Relaxed point defects in Sc5CN4 (I4/m)

Each is one defect in a periodic cell, named by the atoms that it adds and removes. Nearby atoms may have rearranged, and its site needn't be the most stable one. Unless it was free, the lattice is the bulk crystal's, which may come from another functional.

One interstitial He atom (C8HeN32Sc40, net moment 1.8 μB), relaxed in r2SCAN with the lattice free:
81
Lattice="-7.2048 7.2048 0 0 -7.2048 -9.0243 -14.4096 -14.4096 -18.0487" pbc="T T T"
N -15.847 -17.297 -24.835
Sc -19.431 -13.649 -24.821
N -13.687 -16.572 -22.571
N -16.491 -15.148 -22.635
Sc -17.231 -12.944 -22.612
Sc -20.214 -11.55 -22.58
N -11.525 -15.836 -20.314
C -14.413 -14.411 -20.309
Sc -12.22 -13.657 -20.315
N -17.269 -12.877 -20.252
Sc -15.163 -12.203 -20.306
Sc -18.004 -10.795 -20.312
N -15.845 -10.074 -20.316
Sc -20.859 -9.395 -20.315
Sc -14.406 -14.402 -18.056
N -12.246 -13.688 -18.061
Sc -10.066 -12.996 -18.057
N -15.12 -12.234 -18.052
Sc -13.008 -11.551 -18.055
Sc -15.817 -10.048 -18.055
N -13.705 -9.365 -18.052
Sc -18.76 -8.603 -18.057
N -16.579 -7.911 -18.061
C -18.018 -10.791 -18.05
Sc -7.947 -12.205 -15.811
N -12.978 -11.507 -15.811
Sc -10.81 -10.792 -15.806
N -8.642 -10.081 -15.805
Sc -13.661 -9.395 -15.807
N -11.524 -8.633 -15.801
Sc -16.599 -7.95 -15.797
C -14.404 -7.194 -15.813
Sc -12.216 -6.453 -15.805
N -17.296 -5.752 -15.797
C -10.801 -10.8 -13.553
N -6.486 -9.366 -13.555
Sc -14.409 -7.208 -13.55
N -15.135 -5.028 -13.555
Sc -8.612 -10.041 -13.548
Sc -11.555 -8.606 -13.547
N -9.376 -7.912 -13.548
N -12.244 -6.482 -13.548
Sc -10.065 -5.787 -13.547
Sc -13.008 -4.353 -13.548
Sc -9.401 -7.942 -11.291
C -7.207 -7.188 -11.285
Sc -5.063 -6.413 -11.25
N -10.095 -5.763 -11.29
Sc -7.966 -4.999 -11.29
N -12.98 -4.32 -11.291
Sc -10.821 -3.599 -11.288
N -8.642 -2.872 -11.283
Sc -13.662 -2.191 -11.282
N -4.352 -8.721 -11.227
Sc -7.215 -7.196 -9.032
N -5.05 -6.478 -9.041
Sc -2.853 -5.781 -9.041
N -7.926 -5.029 -9.033
Sc -5.802 -4.334 -9.027
C -10.808 -3.603 -9.025
Sc -8.614 -2.855 -9.027
N -6.49 -2.161 -9.033
Sc -11.563 -1.408 -9.041
N -9.365 -0.711 -9.041
Sc -0.755 -4.999 -6.783
N -5.774 -4.313 -6.781
Sc -3.606 -3.602 -6.782
Sc -6.469 -2.189 -6.786
N -4.325 -1.437 -6.772
Sc -9.405 -0.737 -6.781
C -7.216 0.005 -6.788
N -10.097 1.444 -6.777
Sc -4.39 -1.45 -4.563
N -5.13 0.754 -4.586
C -3.615 -3.594 -4.529
Sc -1.407 -2.844 -4.532
Sc -7.212 0.019 -4.526
N -7.933 2.178 -4.522
He -3.605 0.008 -3.395
N -5.774 2.888 -2.259
Sc -2.148 -0.776 -2.226
